Relaxed structures: ScPdP

Films of ScPdP with (001) faces were cut to different thicknesses. Each has the bulk's composition, and bare surfaces. Indices refer to the conventional cell of the ordered crystal (Pnma). The in-plane lattice was held at the bulk's, and all atoms relaxed.

The (001) surface of ScPdP (Pnma), 3.7 Å film, relaxed in r2SCAN:
6
Lattice="6.5803 0 0 0 3.827 0 0 0 15.7059" pbc="T T F"
P 5.491 2.87 6.509
Sc 0.708 0.957 6.73
Pd 4.216 0.957 7.386
Pd 2.364 2.87 8.32
Sc 5.873 2.87 8.976
P 1.089 0.957 9.197

The (001) surface of ScPdP (Pnma), 3.7 Å film, relaxed in PBEsol:
6
Lattice="6.4871 0 0 0 3.8039 0 0 0 15.7059" pbc="T T F"
P 5.367 2.853 6.533
Sc 0.675 0.951 6.724
Pd 4.158 0.951 7.4
Pd 2.329 2.853 8.306
Sc 5.812 2.853 8.982
P 1.12 0.951 9.173

The (001) surface of ScPdP (Pnma), 7.4 Å film, relaxed in r2SCAN:
12
Lattice="6.5803 0 0 0 3.827 0 0 0 19.4299" pbc="T T F"
Sc 0.099 0.957 6.629
P 4.993 2.87 6.892
Pd 2.385 2.87 7.448
Pd 4.276 0.957 8.347
P 1.627 0.957 8.739
Sc 6.362 2.87 9.232
Sc 3.071 2.87 10.198
P 4.917 0.957 10.691
Pd 0.985 0.957 11.083
Pd 5.675 2.87 11.982
P 1.702 2.87 12.538
Sc 3.389 0.957 12.8

The (001) surface of ScPdP (Pnma), 7.4 Å film, relaxed in PBEsol:
12
Lattice="6.4871 0 0 0 3.8039 0 0 0 19.4299" pbc="T T F"
Sc 0.106 0.951 6.65
P 4.878 2.853 6.917
Pd 2.348 2.853 7.46
Pd 4.212 0.951 8.348
P 1.63 0.951 8.757
Sc 6.287 2.853 9.222
Sc 3.044 2.853 10.208
P 4.874 0.951 10.673
Pd 0.968 0.951 11.082
Pd 5.592 2.853 11.97
P 1.634 2.853 12.512
Sc 3.35 0.951 12.78

The (001) surface of ScPdP (Pnma), 11.2 Å film, relaxed in r2SCAN:
18
Lattice="6.5803 0 0 0 3.827 0 0 0 23.154" pbc="T T F"
Sc 0.097 0.957 6.608
P 5.008 2.87 6.873
Pd 2.365 2.87 7.443
Pd 4.248 0.957 8.303
P 1.618 0.957 8.727
Sc 6.334 2.87 9.22
Sc 3.07 2.87 10.208
P 4.895 0.957 10.636
Pd 0.965 0.957 11.093
Pd 5.616 2.87 12.061
P 1.686 2.87 12.518
Sc 3.511 0.957 12.946
Sc 0.246 0.957 13.934
P 4.962 2.87 14.426
Pd 2.332 2.87 14.851
Pd 4.216 0.957 15.711
P 1.572 0.957 16.281
Sc 6.483 2.87 16.546

The (001) surface of ScPdP (Pnma), 11.2 Å film, relaxed in PBEsol:
18
Lattice="6.4871 0 0 0 3.8039 0 0 0 23.154" pbc="T T F"
Sc 0.104 0.951 6.643
P 4.893 2.853 6.913
Pd 2.336 2.853 7.467
Pd 4.189 0.951 8.326
P 1.622 0.951 8.757
Sc 6.26 2.853 9.228
Sc 3.041 2.853 10.232
P 4.848 0.951 10.643
Pd 0.944 0.951 11.102
Pd 5.543 2.853 12.052
P 1.639 2.853 12.511
Sc 3.446 0.951 12.922
Sc 0.228 0.951 13.926
P 4.866 2.853 14.397
Pd 2.298 2.853 14.828
Pd 4.151 0.951 15.687
P 1.594 0.951 16.241
Sc 6.384 2.853 16.511

The (001) surface of ScPdP (Pnma), 14.9 Å film, relaxed in r2SCAN:
24
Lattice="6.5803 0 0 0 3.827 0 0 0 26.878" pbc="T T F"
Sc 0.103 0.957 6.593
P 5.013 2.87 6.852
Pd 2.373 2.87 7.424
Pd 4.255 0.957 8.291
P 1.62 0.957 8.716
Sc 6.341 2.87 9.2
Sc 3.071 2.87 10.186
P 4.892 0.957 10.622
Pd 0.971 0.957 11.082
Pd 5.635 2.87 12.024
P 1.686 2.87 12.504
Sc 3.522 0.957 12.937
Sc 0.231 0.957 13.941
P 4.976 2.87 14.375
Pd 2.345 2.87 14.854
Pd 4.262 0.957 15.796
P 1.602 0.957 16.256
Sc 6.361 2.87 16.692
Sc 3.051 2.87 17.678
P 4.91 0.957 18.162
Pd 0.964 0.957 18.587
Pd 5.663 2.87 19.454
P 1.723 2.87 20.026
Sc 3.393 0.957 20.285

The (001) surface of ScPdP (Pnma), 14.9 Å film, relaxed in PBEsol:
24
Lattice="6.4871 0 0 0 3.8039 0 0 0 26.878" pbc="T T F"
Sc 0.107 0.951 6.647
P 4.9 2.853 6.912
Pd 2.343 2.853 7.469
Pd 4.193 0.951 8.33
P 1.624 0.951 8.763
Sc 6.266 2.853 9.227
Sc 3.043 2.853 10.23
P 4.845 0.951 10.644
Pd 0.949 0.951 11.105
Pd 5.559 2.853 12.032
P 1.638 2.853 12.514
Sc 3.456 0.951 12.932
Sc 0.212 0.951 13.946
P 4.882 2.853 14.364
Pd 2.315 2.853 14.846
Pd 4.193 0.951 15.773
P 1.602 0.951 16.234
Sc 6.286 2.853 16.648
Sc 3.022 2.853 17.651
P 4.867 0.951 18.115
Pd 0.949 0.951 18.548
Pd 5.587 2.853 19.409
P 1.657 2.853 19.966
Sc 3.351 0.951 20.231
